Relaxed structures: Ibam Ba2ZnSb2(011) on Pbam Ca2SnO4(010)

2 cells of Ba2ZnSb2(011) on 6 of Ca2SnO4(010), with [1-11] along [102]; the film is strained by +0.3% and −1.2% in the plane and +0.6% along its normal. The learned potential PET-MAD placed the film on the substrate, for up to three pairs of terminations. DFT then relaxed up to 6 Å on each side of the interface, with the rest of the substrate held and the rest of the film rigid, and the same atoms of each slab alone.

The interface (32 Ba, 48 Ca, 96 O, 32 Sb, 24 Sn and 16 Zn atoms), relaxed in r2SCAN+rVV10:
248
Lattice="6.5358 5.7479 0 -6.5358 11.4959 0 0 0 57.6" pbc="T T F"
Ca 0.001 2.175 7.281
O -1.634 6.454 7.279
O 1.634 6.454 7.279
O 4.902 6.454 7.279
Ca -3.267 7.923 7.281
Ca 0.001 7.923 7.281
Ca 3.268 7.923 7.281
O -4.902 12.202 7.279
O -1.634 12.202 7.279
O 1.634 12.202 7.279
Ca -3.267 13.671 7.281
Ca 0.001 13.671 7.281
O -1.634 3.589 8.258
O 1.634 3.589 8.258
O -4.902 9.336 8.258
O -1.634 9.336 8.258
O 1.634 9.336 8.258
O -1.634 15.084 8.258
Ca 0 5.294 8.407
Ca 3.268 5.294 8.407
Ca -3.267 11.042 8.407
Ca 0 11.042 8.407
Ca 3.268 11.042 8.407
Ca 0 16.79 8.407
O -0.001 1.556 9.727
O -3.269 7.304 9.727
O -0.001 7.304 9.727
O 3.267 7.304 9.727
O -3.269 13.052 9.727
O -0.001 13.052 9.727
Sn 1.634 2.86 10.163
Sn -1.634 8.608 10.163
Sn 1.634 8.608 10.163
Sn 4.902 8.608 10.163
Sn -1.634 14.356 10.163
Sn 1.634 14.356 10.163
O 0 4.165 10.637
O 3.268 4.165 10.637
O -3.268 9.913 10.637
O 0 9.913 10.637
O 3.268 9.913 10.637
O 0 15.661 10.637
Ca 0 0.403 11.92
Ca -3.268 6.151 11.92
Ca 0 6.151 11.92
Ca 3.268 6.151 11.92
Ca -3.268 11.899 11.92
Ca 0 11.899 11.92
O 1.634 2.088 12.032
O -1.634 7.836 12.032
O 1.634 7.836 12.032
O 4.902 7.836 12.032
O -1.634 13.584 12.032
O 1.634 13.584 12.032
O -1.634 4.962 13.131
O 1.634 4.962 13.131
O 4.902 4.962 13.131
O -4.902 10.71 13.131
O -1.634 10.71 13.131
O 1.634 10.71 13.131
Ca 0 3.277 13.242
Ca 3.268 3.277 13.242
Ca -3.268 9.024 13.242
Ca 0 9.024 13.242
Ca 3.268 9.024 13.242
Ca 0 14.772 13.242
O 0 1.305 14.526
O -3.268 7.053 14.526
O 0 7.053 14.526
O 3.268 7.053 14.526
O -3.268 12.801 14.526
O 0 12.801 14.526
Sn -1.634 5.748 15.001
Sn 1.634 5.748 15.001
Sn 4.902 5.748 15.001
Sn -4.902 11.496 15.001
Sn -1.634 11.496 15.001
Sn 1.634 11.496 15.001
O 0 4.443 15.477
O 3.268 4.443 15.477
O -3.268 10.191 15.477
O 0 10.191 15.477
O 3.268 10.191 15.477
O 0 15.939 15.477
Ca 0 2.471 16.76
Ca -3.268 8.219 16.76
Ca 0 8.219 16.76
Ca 3.268 8.219 16.76
Ca -3.268 13.967 16.76
Ca 0 13.967 16.76
O -1.634 6.534 16.872
O 1.634 6.534 16.872
O 4.902 6.534 16.872
O -4.902 12.282 16.872
O -1.634 12.282 16.872
O 1.634 12.282 16.872
O -1.634 3.66 17.971
O 1.634 3.66 17.971
O -4.902 9.408 17.971
O -1.634 9.408 17.971
O 1.634 9.408 17.971
O -1.634 15.156 17.971
Ca 0 5.345 18.083
Ca 3.268 5.345 18.083
Ca -3.268 11.093 18.083
Ca 0 11.093 18.083
Ca 3.268 11.093 18.083
Ca 0 16.841 18.083
O 0 1.569 19.366
O -3.268 7.317 19.366
O 0 7.317 19.366
O 3.268 7.317 19.366
O -3.268 13.065 19.366
O 0 13.065 19.366
Sn -1.634 2.874 19.841
Sn 1.634 2.874 19.841
Sn -4.902 8.622 19.841
Sn -1.634 8.622 19.841
Sn 1.634 8.622 19.841
Sn -1.634 14.37 19.841
O -0.009 4.176 20.346
O 3.259 4.181 20.323
O -3.275 9.917 20.294
O 0.02 9.93 20.304
O 3.277 9.929 20.34
O -0.002 15.673 20.266
Ca 0.001 0.378 21.455
Ca -3.274 11.896 21.528
Ca -0.002 6.188 21.639
Ca 3.27 6.18 21.554
Ca 0.006 11.873 21.611
O 1.596 2.092 21.685
Ca -3.26 6.14 21.716
O -1.618 7.84 21.721
O 4.897 7.837 21.717
O 1.656 7.852 21.746
O -1.606 13.588 21.682
O 1.626 13.569 21.71
O 4.958 4.993 22.703
O -1.653 10.71 22.727
O -4.989 10.755 22.697
Ca -0.02 3.265 22.809
Ca 3.304 3.281 22.84
O 1.636 4.895 22.84
Ca -3.282 9.038 22.914
Ca 0.013 14.778 22.899
O -1.546 4.993 22.974
Ca -0.014 9.032 23.076
Ca 3.325 9.037 23.095
O 1.649 10.669 23.071
O -3.339 12.75 23.772
O -3.286 6.984 24.049
O -0.144 12.854 24.141
O 0.115 6.933 24.165
O 3.384 6.963 24.178
O -0.048 1.42 24.369
Sn -4.871 11.604 24.532
Sn 5.002 5.711 24.565
Sn 1.783 5.813 24.599
Sn -1.807 11.602 24.55
Sn -1.67 5.991 24.799
Sn 1.44 11.712 24.822
O 3.496 4.41 25.023
O -3.449 10.13 24.98
O -0.32 10.295 25.114
O 0.083 16.055 25.105
O 4.205 9.733 25.291
O 0.98 4.924 26.143
Ba -0.161 2.756 26.748
Zn 3.682 3.525 26.748
Sb 3.008 9.073 26.845
Ba -5.039 9.148 26.967
Sb -3.394 12.488 26.962
Ba -0.696 10.101 27.444
Zn 2.324 11.548 27.441
Sb -1.865 6.976 27.524
Ba 1.611 6.297 28.207
Sb 5.014 5.095 28.327
Sb 1.048 12.172 29.714
Sb 1.065 3.481 30.004
Ba -2.319 4.516 30.025
Ba -2.31 13.423 29.971
Zn 3.329 4.954 30.59
Zn -3.38 7.787 30.63
Ba -0.157 0.528 31.268
Sb -3.487 10.323 31.413
Sb 2.852 7.474 31.539
Ba -0.163 9.233 31.524
Sb -2.107 6.624 32.892
Sb -2.107 15.246 32.892
Ba 1.021 4.91 33.056
Ba 1.021 13.531 33.056
Zn 4.003 6.325 33.77
Zn -2.532 9.199 33.77
Ba 3.075 9.477 34.494
Ba -3.461 12.351 34.494
Sb -0.331 1.992 34.649
Sb -0.331 10.614 34.649
Sb 2.438 6.322 36.046
Sb -4.098 9.196 36.046
Ba -0.974 7.458 36.201
Ba -0.974 16.08 36.201
Zn 4.643 7.735 36.923
Zn -1.892 10.609 36.923
Ba 1.093 3.403 37.635
Ba 1.093 12.025 37.635
Sb -2.314 4.564 37.799
Sb -2.314 13.186 37.799
Sb 5.701 6.547 39.182
Sb -0.835 9.421 39.182
Ba 2.293 7.707 39.346
Ba -4.243 10.581 39.346
Zn -1.26 3.375 40.059
Zn -1.26 11.996 40.059
Ba -2.188 6.526 40.784
Ba -2.188 15.148 40.784
Sb 0.942 4.789 40.939
Sb 0.942 13.411 40.939
Sb 3.71 9.119 42.336
Sb -2.826 11.993 42.336
Ba 0.298 1.633 42.491
Ba 0.298 10.255 42.491
Zn -0.62 4.785 43.213
Zn -0.62 13.407 43.213
Ba 2.366 6.201 43.925
Ba -4.17 9.075 43.925
Sb -1.042 7.361 44.089
Sb -1.042 15.983 44.089
Sb 0.437 3.597 45.471
Sb 0.437 12.219 45.471
Ba 3.549 10.46 45.632
Ba -2.987 13.333 45.632
Zn -0.014 6.183 46.36
Zn -0.014 14.805 46.36
Ba 5.543 6.538 46.963
Ba -0.993 9.412 46.963
Sb 2.168 7.521 47.337
Sb -4.368 10.395 47.337
Sb -1.601 6.111 48.589
Sb -1.601 14.733 48.589
Ba 1.49 4.346 48.759
Ba 1.49 12.968 48.759
Zn 0.202 7.823 49.45
Zn 0.202 16.445 49.45
Ba 3.527 9.054 50.156
Ba -3.009 11.928 50.156
Sb 0.172 1.579 50.356
Sb 0.172 10.201 50.356

The strained slab of Ibam Ba2ZnSb2(011) alone (32 Ba, 32 Sb and 16 Zn atoms), relaxed in r2SCAN+rVV10:
80
Lattice="6.5358 5.7479 0 -6.5358 11.4959 0 0 0 38.4" pbc="T T F"
Sb -3.129 12.331 7.281
Sb 3.339 9.455 7.474
Ba 0.07 2.151 7.632
Ba 0.008 10.58 7.582
Zn -2.333 14.623 7.758
Zn -3.308 6.112 8.335
Ba 1.935 6.61 8.979
Ba -4.529 9.588 8.988
Sb 5.138 5.057 9.116
Sb -1.479 7.819 9.148
Sb 1.208 12.226 10.396
Sb 1.169 3.542 10.57
Ba -2.261 13.209 10.743
Ba -2.148 4.516 10.839
Zn 3.421 4.856 11.358
Zn -3.083 7.752 11.372
Ba -0.132 0.613 12.147
Ba -0.138 9.247 12.093
Sb 2.941 7.431 12.282
Sb -3.59 10.34 12.299
Sb -2.045 6.595 13.649
Sb -2.045 15.217 13.649
Ba 1.083 4.881 13.813
Ba 1.083 13.503 13.813
Zn 4.066 6.297 14.526
Zn -2.47 9.171 14.526
Ba 3.137 9.448 15.251
Ba -3.398 12.322 15.251
Sb -0.268 1.964 15.406
Sb -0.268 10.585 15.406
Sb 2.5 6.293 16.803
Sb -4.035 9.167 16.803
Ba -0.912 7.429 16.958
Ba -0.912 16.051 16.958
Zn 4.706 7.707 17.68
Zn -1.83 10.581 17.68
Ba 1.156 3.375 18.392
Ba 1.156 11.997 18.392
Sb -2.252 4.535 18.556
Sb -2.252 13.157 18.556
Sb 5.763 6.519 19.939
Sb -0.773 9.393 19.939
Ba 2.355 7.678 20.103
Ba -4.181 10.552 20.103
Zn -1.198 3.346 20.816
Zn -1.198 11.968 20.816
Ba -2.126 6.498 21.541
Ba -2.126 15.12 21.541
Sb 1.004 4.761 21.696
Sb 1.004 13.383 21.696
Sb 3.773 9.09 23.093
Sb -2.763 11.964 23.093
Ba 0.36 1.605 23.248
Ba 0.36 10.226 23.248
Zn -0.558 4.756 23.97
Zn -0.558 13.378 23.97
Ba 2.428 6.172 24.682
Ba -4.108 9.046 24.682
Sb -0.98 7.333 24.846
Sb -0.98 15.955 24.846
Sb 0.5 3.568 26.228
Sb 0.5 12.19 26.228
Ba 3.611 10.431 26.389
Ba -2.924 13.305 26.389
Zn 0.048 6.154 27.117
Zn 0.048 14.776 27.117
Ba 5.605 6.51 27.72
Ba -0.931 9.384 27.72
Sb 2.23 7.492 28.094
Sb -4.305 10.366 28.094
Sb -1.539 6.083 29.346
Sb -1.538 14.705 29.346
Ba 1.552 4.317 29.516
Ba 1.552 12.939 29.516
Zn 0.264 7.794 30.207
Zn 0.264 16.416 30.207
Ba 3.589 9.025 30.913
Ba -2.947 11.899 30.913
Sb 0.234 1.55 31.113
Sb 0.234 10.172 31.113

The interface (32 Ba, 48 Ca, 96 O, 32 Sb, 24 Sn and 16 Zn atoms), relaxed in r2SCAN+rVV10:
248
Lattice="6.5358 5.7479 0 -6.5358 11.4959 0 0 0 57.6" pbc="T T F"
O 0 1.084 6.989
O -3.268 6.832 6.989
O 0 6.832 6.989
O 3.268 6.832 6.989
O -3.268 12.58 6.989
O 0 12.58 6.989
Sn -1.635 5.712 7.6
Sn 1.633 5.712 7.6
Sn 4.901 5.712 7.6
Sn -4.903 11.46 7.6
Sn -1.635 11.46 7.6
Sn 1.633 11.46 7.6
O 0 4.421 7.968
O 3.268 4.421 7.968
O -3.268 10.169 7.968
O 0 10.169 7.968
O 3.268 10.169 7.968
O 0 15.917 7.968
Ca 0 2.467 9.17
Ca -3.268 8.215 9.17
Ca 0 8.215 9.17
Ca 3.268 8.215 9.17
Ca -3.268 13.963 9.17
Ca 0 13.963 9.17
O -1.636 6.543 9.425
O 1.632 6.543 9.425
O 4.9 6.543 9.425
O -4.904 12.291 9.425
O -1.636 12.291 9.425
O 1.632 12.291 9.425
O -1.636 3.655 10.436
O 1.632 3.655 10.436
O -4.904 9.403 10.436
O -1.636 9.403 10.436
O 1.632 9.403 10.436
O -1.636 15.151 10.436
Ca -0.001 5.342 10.622
Ca 3.267 5.342 10.622
Ca -3.269 11.09 10.622
Ca -0.001 11.09 10.622
Ca 3.267 11.09 10.622
Ca -0.001 16.838 10.622
O 0 1.569 11.868
O -3.268 7.317 11.868
O 0 7.317 11.868
O 3.268 7.317 11.868
O -3.268 13.065 11.868
O 0 13.065 11.868
Sn -1.634 2.874 12.31
Sn 1.634 2.874 12.31
Sn -4.902 8.622 12.31
Sn -1.634 8.622 12.31
Sn 1.634 8.622 12.31
Sn -1.634 14.37 12.31
O 0 4.179 12.785
O 3.268 4.179 12.785
O -3.268 9.927 12.785
O 0 9.927 12.785
O 3.268 9.927 12.785
O 0 15.675 12.785
Ca 0 0.403 14.069
Ca -3.268 6.151 14.069
Ca 0 6.151 14.069
Ca 3.268 6.151 14.069
Ca -3.268 11.899 14.069
Ca 0 11.899 14.069
O 1.634 2.088 14.181
O -1.634 7.836 14.181
O 1.634 7.836 14.181
O 4.902 7.836 14.181
O -1.634 13.584 14.181
O 1.634 13.584 14.181
O -1.634 4.962 15.28
O 1.634 4.962 15.28
O 4.902 4.962 15.28
O -4.902 10.71 15.28
O -1.634 10.71 15.28
O 1.634 10.71 15.28
Ca 0 3.277 15.392
Ca 3.268 3.277 15.392
Ca -3.268 9.024 15.392
Ca 0 9.024 15.392
Ca 3.268 9.024 15.392
Ca 0 14.772 15.392
O 0 1.305 16.675
O -3.268 7.053 16.675
O 0 7.053 16.675
O 3.268 7.053 16.675
O -3.268 12.801 16.675
O 0 12.801 16.675
Sn -1.634 5.748 17.15
Sn 1.634 5.748 17.15
Sn 4.902 5.748 17.15
Sn -4.902 11.496 17.15
Sn -1.634 11.496 17.15
Sn 1.634 11.496 17.15
O 0 4.443 17.626
O 3.268 4.443 17.626
O -3.268 10.191 17.626
O 0 10.191 17.626
O 3.268 10.191 17.626
O 0 15.939 17.626
Ca 0 2.471 18.909
Ca -3.268 8.219 18.909
Ca 0 8.219 18.909
Ca 3.268 8.219 18.909
Ca -3.268 13.967 18.909
Ca 0 13.967 18.909
O -1.634 6.534 19.021
O 1.634 6.534 19.021
O 4.902 6.534 19.021
O -4.902 12.282 19.021
O -1.634 12.282 19.021
O 1.634 12.282 19.021
O -1.641 3.667 20.117
O 1.631 3.673 20.092
O -4.888 9.396 20.118
O -1.628 9.398 20.146
O 1.621 9.402 20.143
O -1.628 15.154 20.069
Ca -0.002 5.355 20.233
Ca 3.268 5.357 20.228
Ca -3.268 11.083 20.212
Ca 0.004 11.085 20.22
Ca 3.26 11.092 20.22
Ca 0.008 16.836 20.196
O -0.018 1.589 21.49
O -3.27 7.31 21.539
O 3.255 7.329 21.542
O 0.038 13.045 21.5
O -3.29 13.061 21.453
O 0.019 7.324 21.573
Sn 1.635 2.877 21.945
Sn -1.634 14.326 21.895
Sn -4.886 8.605 21.988
Sn -1.638 8.619 22.013
Sn 1.644 8.64 22.027
Sn 4.879 8.652 21.988
O 0.012 4.201 22.444
O 3.291 4.173 22.411
O 3.249 9.964 22.443
O 0.007 15.649 22.403
O -3.282 9.927 22.485
O -0.008 9.934 22.526
Ca -0.013 0.432 23.636
Ca -3.286 6.15 23.741
O -1.639 13.543 23.742
O 1.648 2.105 23.829
Ca 0.068 6.199 23.779
Ca 3.295 6.202 23.793
Ca -3.326 11.885 23.776
Ca -0.026 11.9 23.778
O -1.654 7.887 23.899
O 4.885 7.919 23.876
O 1.632 13.589 23.925
O 1.659 7.919 23.951
Ca 0.026 3.448 24.82
Ca 3.387 3.457 24.765
Ca -0.052 14.977 24.754
O -1.625 5.043 24.859
O 4.966 5.123 24.874
O 1.7 4.966 24.991
Ca -0.021 9.179 24.964
O -4.99 10.809 25.017
Ca -3.321 9.212 25.101
O -1.681 10.783 25.116
O 1.6 10.793 25.144
Ca 3.282 9.174 25.223
Sb -1.473 5.923 26.805
Zn -2.158 11.508 26.924
Ba 1.541 12.261 27.292
Sb -1.56 13.985 27.328
Ba 0.007 17.221 27.323
Ba 1.947 4.779 27.547
Zn -1.001 3.239 27.696
Sb 3.158 7.736 28.318
Sb -3.485 9.826 28.494
Ba -0.319 8.337 28.859
Sb 0.346 2.799 30.045
Sb 0.338 11.304 30.274
Ba -2.834 13.086 30.251
Ba 3.721 10.317 30.488
Zn 4.703 7.019 30.572
Zn -2.004 10.037 30.95
Ba 1.499 14.399 31.542
Ba 1.602 5.722 31.748
Sb 4.908 4.606 31.775
Sb -1.553 7.465 31.861
Sb 3.433 8.321 33.206
Sb -3.103 11.195 33.206
Ba 0.305 1.414 33.37
Ba 0.305 10.036 33.37
Zn 3.858 5.746 34.084
Zn -2.678 8.62 34.084
Ba -1.749 5.468 34.808
Ba -1.749 14.09 34.808
Sb 1.656 4.331 34.963
Sb 1.656 12.953 34.963
Sb 5.424 5.75 36.36
Sb -1.112 8.623 36.36
Ba 2.3 7.487 36.516
Ba -4.236 10.361 36.516
Zn 3.218 4.336 37.237
Zn -3.317 7.21 37.237
Ba 0.233 2.92 37.949
Ba 0.233 11.542 37.949
Sb 3.64 10.381 38.113
Sb -2.896 13.255 38.113
Sb 2.161 5.524 39.496
Sb -4.375 8.398 39.496
Ba -0.967 7.238 39.66
Ba -0.967 15.86 39.66
Zn 2.586 2.949 40.374
Zn 2.586 11.57 40.374
Ba 3.514 8.419 41.098
Ba -3.022 11.293 41.098
Sb 0.384 1.534 41.253
Sb 0.384 10.156 41.253
Sb -2.384 5.826 42.65
Sb -2.384 14.448 42.65
Ba 1.028 4.69 42.805
Ba 1.028 13.312 42.805
Zn 1.946 10.161 43.527
Zn -4.59 13.034 43.527
Ba 5.496 5.87 44.239
Ba -1.04 8.744 44.239
Sb 2.368 7.584 44.403
Sb -4.168 10.458 44.403
Sb 0.889 2.727 45.785
Sb 0.889 11.349 45.785
Ba -2.223 4.486 45.947
Ba -2.223 13.107 45.947
Zn 1.34 8.762 46.674
Zn -5.196 11.636 46.674
Ba 2.319 5.533 47.277
Ba -4.217 8.407 47.277
Sb -0.842 7.424 47.651
Sb -0.842 16.046 47.651
Sb 2.927 8.834 48.903
Sb -3.609 11.708 48.903
Ba -0.164 1.977 49.073
Ba -0.164 10.599 49.073
Zn 1.124 7.123 49.764
Zn -5.412 9.997 49.764
Ba -2.201 5.891 50.47
Ba -2.201 14.513 50.47
Sb 1.154 4.745 50.67
Sb 1.154 13.367 50.67

The interface (32 Ba, 48 Ca, 96 O, 32 Sb, 24 Sn and 16 Zn atoms), relaxed in r2SCAN+rVV10:
248
Lattice="6.5358 5.7479 0 -6.5358 11.4959 0 0 0 57.6" pbc="T T F"
O -1.637 3.879 7.017
O 1.631 3.879 7.017
O -4.905 9.627 7.017
O -1.637 9.627 7.017
O 1.631 9.627 7.017
O -1.637 15.375 7.017
Ca -0.002 5.237 7.254
Ca 3.266 5.237 7.254
Ca -3.27 10.985 7.254
Ca -0.002 10.985 7.254
Ca 3.266 10.985 7.254
Ca -0.002 16.733 7.254
O 0 1.515 8.322
O -3.268 7.263 8.322
O 0 7.263 8.322
O 3.268 7.263 8.322
O -3.268 13.011 8.322
O 0 13.011 8.322
Sn 1.634 2.851 8.752
Sn -1.634 8.599 8.752
Sn 1.634 8.599 8.752
Sn 4.902 8.599 8.752
Sn -1.634 14.347 8.752
Sn 1.634 14.347 8.752
O -0.001 4.139 9.333
O 3.267 4.139 9.333
O -3.269 9.887 9.333
O -0.001 9.887 9.333
O 3.267 9.887 9.333
O -0.001 15.635 9.333
Ca 0.001 0.41 10.574
O 1.634 2.075 10.634
Ca -3.267 6.158 10.574
Ca 0.001 6.158 10.574
Ca 3.269 6.158 10.574
O -1.634 7.823 10.634
O 1.634 7.823 10.634
O 4.902 7.823 10.634
Ca -3.267 11.906 10.574
Ca 0.001 11.906 10.574
O -1.634 13.571 10.634
O 1.634 13.571 10.634
Ca 0 3.277 11.847
Ca 3.268 3.277 11.847
O -1.635 4.96 11.751
O 1.633 4.96 11.751
O 4.901 4.96 11.751
Ca -3.268 9.024 11.847
Ca 0 9.024 11.847
Ca 3.268 9.024 11.847
O -4.903 10.708 11.751
O -1.635 10.708 11.751
O 1.633 10.708 11.751
Ca 0 14.772 11.847
O 0 1.305 13.131
O -3.268 7.053 13.131
O 0 7.053 13.131
O 3.268 7.053 13.131
O -3.268 12.801 13.131
O 0 12.801 13.131
Sn -1.634 5.748 13.606
Sn 1.634 5.748 13.606
Sn 4.902 5.748 13.606
Sn -4.902 11.496 13.606
Sn -1.634 11.496 13.606
Sn 1.634 11.496 13.606
O 0 4.443 14.081
O 3.268 4.443 14.081
O -3.268 10.191 14.081
O 0 10.191 14.081
O 3.268 10.191 14.081
O 0 15.939 14.081
Ca 0 2.471 15.365
Ca -3.268 8.219 15.365
Ca 0 8.219 15.365
Ca 3.268 8.219 15.365
Ca -3.268 13.967 15.365
Ca 0 13.967 15.365
O -1.634 6.534 15.477
O 1.634 6.534 15.477
O 4.902 6.534 15.477
O -4.902 12.282 15.477
O -1.634 12.282 15.477
O 1.634 12.282 15.477
O -1.634 3.66 16.576
O 1.634 3.66 16.576
O -4.902 9.408 16.576
O -1.634 9.408 16.576
O 1.634 9.408 16.576
O -1.634 15.156 16.576
Ca 0 5.345 16.688
Ca 3.268 5.345 16.688
Ca -3.268 11.093 16.688
Ca 0 11.093 16.688
Ca 3.268 11.093 16.688
Ca 0 16.841 16.688
O 0 1.569 17.971
O -3.268 7.317 17.971
O 0 7.317 17.971
O 3.268 7.317 17.971
O -3.268 13.065 17.971
O 0 13.065 17.971
Sn -1.634 2.874 18.446
Sn 1.634 2.874 18.446
Sn -4.902 8.622 18.446
Sn -1.634 8.622 18.446
Sn 1.634 8.622 18.446
Sn -1.634 14.37 18.446
O 0 4.179 18.922
O 3.268 4.179 18.922
O -3.268 9.927 18.922
O 0 9.927 18.922
O 3.268 9.927 18.922
O 0 15.675 18.922
Ca -0.001 0.423 20.211
Ca -3.272 6.145 20.229
Ca 3.273 6.15 20.201
Ca -0.002 6.156 20.225
Ca -3.276 11.913 20.201
Ca -0.002 11.915 20.235
O 1.64 2.095 20.314
O -1.639 7.839 20.306
O 1.636 7.83 20.308
O 4.905 7.838 20.312
O -1.645 13.598 20.313
O 1.63 13.598 20.306
O 1.662 4.937 21.409
O -1.644 4.963 21.421
O 4.902 5.006 21.441
O -4.915 10.746 21.44
O -1.654 10.738 21.411
O 1.632 10.673 21.417
Ca -0.011 14.824 21.44
Ca -0.002 3.3 21.476
Ca 3.286 3.282 21.541
Ca -0.013 9.036 21.459
Ca 3.274 9.007 21.541
Ca -3.275 9.056 21.456
O -3.297 7.006 22.717
O 0.017 7.009 22.738
O -0.001 12.778 22.685
O 0.021 1.348 22.833
O 3.259 7.028 22.797
O -3.294 12.82 22.866
Sn -1.648 5.741 23.307
Sn 1.662 5.706 23.274
Sn 4.887 5.818 23.325
Sn 1.632 11.426 23.291
Sn -4.909 11.509 23.339
Sn -1.645 11.512 23.3
O -0.007 4.428 23.687
O -3.279 10.188 23.686
O -0.05 10.155 23.707
O -0.039 15.987 23.742
O 3.331 4.404 23.796
O 3.293 10.118 23.754
Ca -3.393 8.197 24.749
Ca 0.04 13.948 24.684
Ca 0.006 8.178 24.774
Ca 0.028 2.527 24.878
O 1.657 6.685 25.047
O -1.687 6.815 25.047
O 1.564 12.347 25.049
O -1.552 12.462 25.104
Ca -3.247 13.903 25.082
O 4.915 6.811 25.154
Ca 3.237 8.296 25.238
O -4.912 12.441 25.199
Sb 1.443 5.659 26.928
Zn -4.292 11.542 26.923
Ba 5.052 5.13 27.147
Ba 0.031 11.575 27.192
Sb -4.963 9.091 27.279
Ba -1.971 6.808 27.605
Zn 1.013 8.341 27.71
Sb 3.396 9.576 28.331
Sb -3.001 13.244 28.462
Ba 0.329 3.188 28.822
Sb -0.351 8.777 30.031
Sb 6.194 5.974 30.217
Ba -3.702 9.962 30.225
Ba 2.811 6.954 30.44
Zn 1.84 10.267 30.582
Zn -4.532 13.003 30.916
Ba -1.501 14.39 31.513
Ba -1.6 5.818 31.728
Sb 1.632 12.696 31.742
Sb 1.543 4.071 31.827
Sb 3.092 8.972 33.173
Sb -3.444 11.846 33.173
Ba -0.316 1.51 33.337
Ba -0.316 10.132 33.337
Zn 2.667 2.925 34.051
Zn 2.667 11.547 34.051
Ba 1.739 6.077 34.775
Ba -4.797 8.951 34.775
Sb 4.869 4.34 34.93
Sb -1.667 7.214 34.93
Sb 1.102 2.922 36.327
Sb 1.102 11.544 36.327
Ba 4.225 9.806 36.482
Ba -2.311 12.68 36.482
Zn 3.307 4.335 37.204
Zn -3.229 7.209 37.204
Ba 6.293 5.752 37.916
Ba -0.243 8.626 37.916
Sb 2.885 6.912 38.08
Sb -3.651 9.786 38.08
Sb -2.171 6.021 39.463
Sb -2.171 14.643 39.463
Ba 0.957 4.307 39.627
Ba 0.957 12.929 39.627
Zn 3.939 5.723 40.34
Zn -2.597 8.597 40.34
Ba 3.011 8.874 41.065
Ba -3.525 11.748 41.065
Sb -0.395 1.389 41.22
Sb -0.395 10.011 41.22
Sb 2.374 5.719 42.617
Sb -4.162 8.593 42.617
Ba -1.038 6.855 42.772
Ba -1.038 15.477 42.772
Zn 4.579 7.133 43.494
Zn -1.957 10.007 43.494
Ba 1.029 2.801 44.206
Ba 1.029 11.423 44.206
Sb 4.158 9.709 44.37
Sb -2.378 12.583 44.37
Sb 5.637 5.945 45.752
Sb -0.899 8.819 45.752
Ba 2.213 7.06 45.913
Ba -4.323 9.934 45.913
Zn -1.35 2.783 46.641
Zn -1.35 11.405 46.641
Ba -2.33 6.012 47.244
Ba -2.33 14.634 47.244
Sb 0.832 4.121 47.618
Sb 0.832 12.743 47.618
Sb 3.599 8.459 48.87
Sb -2.937 11.333 48.87
Ba 0.154 0.946 49.04
Ba 0.154 9.568 49.04
Zn -1.134 4.423 49.731
Zn -1.134 13.045 49.731
Ba 2.19 5.654 50.437
Ba -4.345 8.528 50.437
Sb -1.165 6.801 50.637
Sb -1.165 15.423 50.637
